Relaxed structures from a DFT study of CF4 adsorbed on Mo(110), with half a layer of O in threefold hollows (2×1)

They can include metastable forms and reference structures, such as a clean host or a free molecule. Learned potentials proposed many of the starting structures, and made any amorphous part.

A slab (CF4Mo64O8), relaxed in r2SCAN+rVV10 with the first 32 atoms held:
77
Lattice="10.8912 0 0 -3.6304 10.2683 0 0 0 25" pbc="T T F"
Mo 0.908 1.284 5
Mo 3.63 1.284 5
Mo 6.353 1.284 5
Mo 9.076 1.284 5
Mo 0 3.851 5
Mo 2.723 3.851 5
Mo 5.446 3.851 5
Mo 8.168 3.851 5
Mo -0.908 6.418 5
Mo 1.815 6.418 5
Mo 4.538 6.418 5
Mo 7.261 6.418 5
Mo -1.815 8.985 5
Mo 0.908 8.985 5
Mo 3.63 8.985 5
Mo 6.353 8.985 5
Mo 0 0 7.223
Mo 2.723 0 7.223
Mo 5.446 0 7.223
Mo 8.168 0 7.223
Mo -0.908 2.567 7.223
Mo 1.815 2.567 7.223
Mo 4.538 2.567 7.223
Mo 7.261 2.567 7.223
Mo -1.815 5.134 7.223
Mo 0.908 5.134 7.223
Mo 3.63 5.134 7.223
Mo 6.353 5.134 7.223
Mo -2.723 7.701 7.223
Mo 0 7.701 7.223
Mo 2.723 7.701 7.223
Mo 5.446 7.701 7.223
Mo 3.612 1.297 9.43
Mo 9.057 1.298 9.431
Mo 2.704 3.865 9.429
Mo 8.149 3.865 9.431
Mo 1.796 6.433 9.43
Mo 7.242 6.432 9.431
Mo 0.888 8.999 9.43
Mo 6.334 8.999 9.431
Mo 0.903 1.291 9.485
Mo 6.348 1.291 9.485
Mo -0.005 3.858 9.484
Mo 5.44 3.858 9.485
Mo -0.913 6.425 9.485
Mo 4.532 6.425 9.485
Mo -1.821 8.992 9.484
Mo 3.625 8.993 9.484
Mo 5.336 0.081 11.632
Mo 10.781 0.079 11.632
Mo 4.43 2.647 11.629
Mo 9.873 2.647 11.632
Mo 3.522 5.216 11.627
Mo 8.966 5.214 11.633
Mo 2.613 7.784 11.629
Mo 8.059 7.781 11.632
Mo 1.834 2.538 11.695
Mo 7.28 2.538 11.701
Mo 0.926 5.107 11.695
Mo 6.373 5.104 11.7
Mo 0.019 7.672 11.699
Mo 5.464 7.672 11.7
Mo -0.888 10.239 11.698
Mo 4.557 10.239 11.7
O 1.303 0.915 12.809
O 6.748 0.915 12.812
O 0.398 3.482 12.81
O 5.838 3.481 12.812
O -0.51 6.048 12.812
O 4.932 6.048 12.811
O -1.419 8.616 12.812
O 4.025 8.615 12.811
F 2.095 5.138 14.81
F 2.585 3.03 14.925
C 2.02 4.046 15.569
F 0.758 3.768 15.82
F 2.668 4.26 16.7

A slab (CF4Mo64O8), relaxed in r2SCAN+rVV10 with the first 32 atoms held:
77
Lattice="10.8912 0 0 -3.6304 10.2683 0 0 0 25" pbc="T T F"
Mo 0.908 1.284 5
Mo 3.63 1.284 5
Mo 6.353 1.284 5
Mo 9.076 1.284 5
Mo 0 3.851 5
Mo 2.723 3.851 5
Mo 5.446 3.851 5
Mo 8.168 3.851 5
Mo -0.908 6.418 5
Mo 1.815 6.418 5
Mo 4.538 6.418 5
Mo 7.261 6.418 5
Mo -1.815 8.985 5
Mo 0.908 8.985 5
Mo 3.63 8.985 5
Mo 6.353 8.985 5
Mo 0 0 7.223
Mo 2.723 0 7.223
Mo 5.446 0 7.223
Mo 8.168 0 7.223
Mo -0.908 2.567 7.223
Mo 1.815 2.567 7.223
Mo 4.538 2.567 7.223
Mo 7.261 2.567 7.223
Mo -1.815 5.134 7.223
Mo 0.908 5.134 7.223
Mo 3.63 5.134 7.223
Mo 6.353 5.134 7.223
Mo -2.723 7.701 7.223
Mo 0 7.701 7.223
Mo 2.723 7.701 7.223
Mo 5.446 7.701 7.223
Mo 3.612 1.297 9.43
Mo 9.057 1.299 9.431
Mo 2.704 3.864 9.43
Mo 8.149 3.865 9.431
Mo 1.796 6.432 9.43
Mo 7.242 6.432 9.431
Mo 0.889 8.999 9.431
Mo 6.334 9 9.43
Mo 0.902 1.291 9.484
Mo 6.347 1.292 9.485
Mo -0.006 3.858 9.485
Mo 5.44 3.858 9.485
Mo -0.913 6.425 9.485
Mo 4.532 6.425 9.485
Mo -1.821 8.992 9.484
Mo 3.625 8.992 9.485
Mo 5.337 0.08 11.632
Mo 10.782 0.08 11.631
Mo 4.429 2.645 11.63
Mo 9.873 2.647 11.632
Mo 3.518 5.21 11.629
Mo 8.965 5.215 11.633
Mo 2.613 7.782 11.631
Mo 8.059 7.782 11.631
Mo 1.834 2.536 11.696
Mo 7.279 2.539 11.701
Mo 0.924 5.104 11.694
Mo 6.371 5.105 11.7
Mo 0.019 7.671 11.699
Mo 5.465 7.673 11.697
Mo -0.888 10.238 11.699
Mo 4.557 10.241 11.699
O 1.304 0.914 12.81
O 6.748 0.915 12.812
O 0.4 3.483 12.81
O 5.837 3.482 12.813
O -0.509 6.048 12.812
O 4.934 6.053 12.809
O -1.42 8.615 12.811
O 4.028 8.619 12.809
F 3.055 4.64 14.75
F 2.79 6.775 15.006
C 3.251 5.669 15.576
F 4.538 5.796 15.825
F 2.595 5.448 16.701

A slab (CF4Mo64O8), relaxed in r2SCAN+rVV10 with the first 32 atoms held:
77
Lattice="10.8912 0 0 -3.6304 10.2683 0 0 0 25" pbc="T T F"
Mo 0.908 1.284 5
Mo 3.63 1.284 5
Mo 6.353 1.284 5
Mo 9.076 1.284 5
Mo 0 3.851 5
Mo 2.723 3.851 5
Mo 5.446 3.851 5
Mo 8.168 3.851 5
Mo -0.908 6.418 5
Mo 1.815 6.418 5
Mo 4.538 6.418 5
Mo 7.261 6.418 5
Mo -1.815 8.985 5
Mo 0.908 8.985 5
Mo 3.63 8.985 5
Mo 6.353 8.985 5
Mo 0 0 7.223
Mo 2.723 0 7.223
Mo 5.446 0 7.223
Mo 8.168 0 7.223
Mo -0.908 2.567 7.223
Mo 1.815 2.567 7.223
Mo 4.538 2.567 7.223
Mo 7.261 2.567 7.223
Mo -1.815 5.134 7.223
Mo 0.908 5.134 7.223
Mo 3.63 5.134 7.223
Mo 6.353 5.134 7.223
Mo -2.723 7.701 7.223
Mo 0 7.701 7.223
Mo 2.723 7.701 7.223
Mo 5.446 7.701 7.223
Mo 3.611 1.297 9.43
Mo 9.057 1.298 9.43
Mo 2.704 3.864 9.43
Mo 8.149 3.865 9.431
Mo 1.796 6.432 9.43
Mo 7.242 6.432 9.431
Mo 0.888 8.999 9.43
Mo 6.334 8.999 9.431
Mo 0.902 1.29 9.484
Mo 6.347 1.291 9.484
Mo -0.005 3.858 9.485
Mo 5.44 3.858 9.485
Mo -0.913 6.425 9.484
Mo 4.533 6.425 9.484
Mo -1.821 8.992 9.484
Mo 3.624 8.992 9.484
Mo 5.337 0.08 11.63
Mo 10.782 0.08 11.63
Mo 4.429 2.647 11.633
Mo 9.874 2.647 11.631
Mo 3.521 5.211 11.628
Mo 8.966 5.215 11.633
Mo 2.609 7.777 11.629
Mo 8.057 7.781 11.633
Mo 1.834 2.536 11.699
Mo 7.279 2.538 11.699
Mo 0.926 5.103 11.695
Mo 6.372 5.105 11.701
Mo 0.016 7.671 11.695
Mo 5.464 7.671 11.699
Mo -0.888 10.238 11.699
Mo 4.557 10.24 11.697
O 1.303 0.914 12.811
O 6.749 0.915 12.81
O 0.395 3.482 12.81
O 5.84 3.481 12.813
O -0.507 6.05 12.81
O 4.929 6.049 12.812
O -1.419 8.615 12.811
O 4.028 8.619 12.806
F 2.191 7.164 14.736
F 2.358 9.266 15.23
C 2.671 8.042 15.621
F 3.981 7.914 15.701
F 2.126 7.801 16.801

A slab (CF4Mo64O8), relaxed in r2SCAN+rVV10 with the first 32 atoms held:
77
Lattice="10.8912 0 0 -3.6304 10.2683 0 0 0 25" pbc="T T F"
Mo 0.908 1.284 5
Mo 3.63 1.284 5
Mo 6.353 1.284 5
Mo 9.076 1.284 5
Mo 0 3.851 5
Mo 2.723 3.851 5
Mo 5.446 3.851 5
Mo 8.168 3.851 5
Mo -0.908 6.418 5
Mo 1.815 6.418 5
Mo 4.538 6.418 5
Mo 7.261 6.418 5
Mo -1.815 8.985 5
Mo 0.908 8.985 5
Mo 3.63 8.985 5
Mo 6.353 8.985 5
Mo 0 0 7.223
Mo 2.723 0 7.223
Mo 5.446 0 7.223
Mo 8.168 0 7.223
Mo -0.908 2.567 7.223
Mo 1.815 2.567 7.223
Mo 4.538 2.567 7.223
Mo 7.261 2.567 7.223
Mo -1.815 5.134 7.223
Mo 0.908 5.134 7.223
Mo 3.63 5.134 7.223
Mo 6.353 5.134 7.223
Mo -2.723 7.701 7.223
Mo 0 7.701 7.223
Mo 2.723 7.701 7.223
Mo 5.446 7.701 7.223
Mo 3.611 1.298 9.431
Mo 9.057 1.298 9.431
Mo 2.704 3.865 9.431
Mo 8.149 3.864 9.43
Mo 1.796 6.432 9.431
Mo 7.241 6.433 9.43
Mo 0.889 8.999 9.431
Mo 6.334 8.999 9.431
Mo 0.902 1.291 9.485
Mo 6.348 1.291 9.485
Mo -0.005 3.858 9.485
Mo 5.44 3.858 9.485
Mo -0.913 6.425 9.482
Mo 4.532 6.425 9.485
Mo -1.821 8.992 9.485
Mo 3.625 8.992 9.485
Mo 5.336 0.08 11.631
Mo 10.782 0.08 11.632
Mo 4.428 2.647 11.632
Mo 9.874 2.647 11.633
Mo 3.52 5.215 11.632
Mo 8.965 5.212 11.623
Mo 2.613 7.781 11.631
Mo 8.058 7.781 11.631
Mo 1.834 2.538 11.7
Mo 7.28 2.537 11.699
Mo 0.927 5.105 11.699
Mo 6.371 5.104 11.696
Mo 0.019 7.673 11.697
Mo 5.465 7.671 11.699
Mo -0.888 10.24 11.699
Mo 4.557 10.239 11.7
O 1.303 0.915 12.811
O 6.748 0.915 12.811
O 0.394 3.483 12.812
O 5.841 3.482 12.81
O -0.515 6.049 12.806
O 4.935 6.049 12.811
O -1.419 8.618 12.81
O 4.025 8.616 12.81
F 8.123 6.535 14.861
F -1.372 4.989 15.451
F -0.796 7.073 15.582
C -1.792 6.217 15.711
F 8.627 6.269 16.946

A slab (CF4Mo64O8), relaxed in rev-vdW-DF2 with the first 32 atoms held:
77
Lattice="10.9054 0 0 -3.6351 10.2817 0 0 0 25.0325" pbc="T T F"
Mo 0.909 1.286 5.006
Mo 3.635 1.286 5.006
Mo 6.361 1.286 5.006
Mo 9.088 1.286 5.006
Mo 0 3.856 5.006
Mo 2.727 3.856 5.006
Mo 5.453 3.856 5.006
Mo 8.179 3.856 5.006
Mo -0.909 6.426 5.006
Mo 1.817 6.426 5.006
Mo 4.544 6.426 5.006
Mo 7.27 6.426 5.006
Mo -1.817 8.997 5.006
Mo 0.909 8.997 5.006
Mo 3.635 8.997 5.006
Mo 6.361 8.997 5.006
Mo 0 0 7.232
Mo 2.727 0 7.232
Mo 5.453 0 7.232
Mo 8.179 0 7.232
Mo -0.909 2.57 7.232
Mo 1.817 2.57 7.232
Mo 4.544 2.57 7.232
Mo 7.27 2.57 7.232
Mo -1.817 5.141 7.232
Mo 0.909 5.141 7.232
Mo 3.635 5.141 7.232
Mo 6.361 5.141 7.232
Mo -2.727 7.711 7.232
Mo 0 7.711 7.232
Mo 2.727 7.711 7.232
Mo 5.453 7.711 7.232
Mo 3.615 1.3 9.441
Mo 9.067 1.301 9.442
Mo 2.706 3.871 9.44
Mo 8.159 3.871 9.442
Mo 1.797 6.442 9.44
Mo 7.25 6.441 9.442
Mo 0.888 9.012 9.441
Mo 6.341 9.012 9.442
Mo 0.902 1.293 9.496
Mo 6.354 1.293 9.497
Mo -0.007 3.864 9.496
Mo 5.446 3.864 9.497
Mo -0.916 6.434 9.497
Mo 4.537 6.434 9.497
Mo -1.825 9.004 9.497
Mo 3.628 9.005 9.497
Mo 5.34 0.087 11.647
Mo 10.792 0.086 11.647
Mo 4.432 2.658 11.644
Mo 9.883 2.658 11.647
Mo 3.522 5.229 11.643
Mo 8.975 5.227 11.648
Mo 2.613 7.8 11.645
Mo 8.066 7.799 11.647
Mo 1.828 2.548 11.705
Mo 7.281 2.549 11.71
Mo 0.918 5.12 11.705
Mo 6.372 5.119 11.709
Mo 0.01 7.689 11.709
Mo 5.463 7.689 11.709
Mo -0.898 10.26 11.708
Mo 4.554 10.26 11.709
O 1.308 0.921 12.833
O 6.761 0.921 12.835
O 0.403 3.491 12.834
O 5.851 3.491 12.835
O -0.508 6.061 12.835
O 4.942 6.061 12.834
O -1.418 8.632 12.835
O 4.034 8.632 12.835
F 2.714 2.991 15.1
F 2.177 5.108 15.05
C 2.113 3.981 15.774
F 0.84 3.663 15.995
F 2.74 4.168 16.935

A slab (CF4Mo64O8), relaxed in vdW-DF2 with the first 32 atoms held:
77
Lattice="11.1831 0 0 -3.7277 10.5435 0 0 0 25.67" pbc="T T F"
Mo 0.932 1.318 5.134
Mo 3.727 1.318 5.134
Mo 6.523 1.318 5.134
Mo 9.319 1.318 5.134
Mo 0 3.954 5.134
Mo 2.796 3.954 5.134
Mo 5.592 3.954 5.134
Mo 8.387 3.954 5.134
Mo -0.932 6.59 5.134
Mo 1.864 6.59 5.134
Mo 4.66 6.59 5.134
Mo 7.456 6.59 5.134
Mo -1.864 9.226 5.134
Mo 0.932 9.226 5.134
Mo 3.727 9.226 5.134
Mo 6.523 9.226 5.134
Mo 0 0 7.417
Mo 2.796 0 7.417
Mo 5.592 0 7.417
Mo 8.387 0 7.417
Mo -0.932 2.636 7.417
Mo 1.864 2.636 7.417
Mo 4.66 2.636 7.417
Mo 7.456 2.636 7.417
Mo -1.864 5.272 7.417
Mo 0.932 5.272 7.417
Mo 3.727 5.272 7.417
Mo 6.523 5.272 7.417
Mo -2.796 7.907 7.417
Mo 0 7.907 7.417
Mo 2.796 7.907 7.417
Mo 5.592 7.907 7.417
Mo 0.929 1.326 9.74
Mo 3.707 1.333 9.682
Mo 6.52 1.326 9.74
Mo 9.298 1.335 9.683
Mo -0.003 3.962 9.739
Mo 2.775 3.97 9.681
Mo 5.588 3.962 9.74
Mo 8.366 3.97 9.683
Mo -0.935 6.598 9.74
Mo 1.843 6.607 9.681
Mo 4.656 6.597 9.74
Mo 7.435 6.606 9.683
Mo -1.867 9.233 9.74
Mo 0.911 9.242 9.682
Mo 3.725 9.234 9.74
Mo 6.503 9.242 9.683
Mo 5.461 0.087 11.945
Mo 11.052 0.085 11.946
Mo 4.53 2.722 11.943
Mo 10.12 2.722 11.946
Mo 3.598 5.36 11.941
Mo 9.188 5.357 11.947
Mo 2.665 7.995 11.944
Mo 8.256 7.994 11.945
Mo 1.896 2.598 12.009
Mo 7.488 2.599 12.015
Mo 0.963 5.236 12.008
Mo 6.556 5.234 12.014
Mo 0.032 7.87 12.014
Mo 5.624 7.87 12.014
Mo -0.9 10.506 12.013
Mo 4.692 10.506 12.014
O 1.34 0.93 13.13
O 6.931 0.929 13.133
O 0.412 3.566 13.13
O 5.998 3.565 13.133
O -0.523 6.2 13.132
O 5.067 6.2 13.132
O -1.456 8.837 13.132
O 4.135 8.836 13.132
F 2.075 5.242 15.391
F 2.583 3.094 15.482
C 1.955 4.107 16.126
F 0.654 3.807 16.284
F 2.531 4.295 17.33
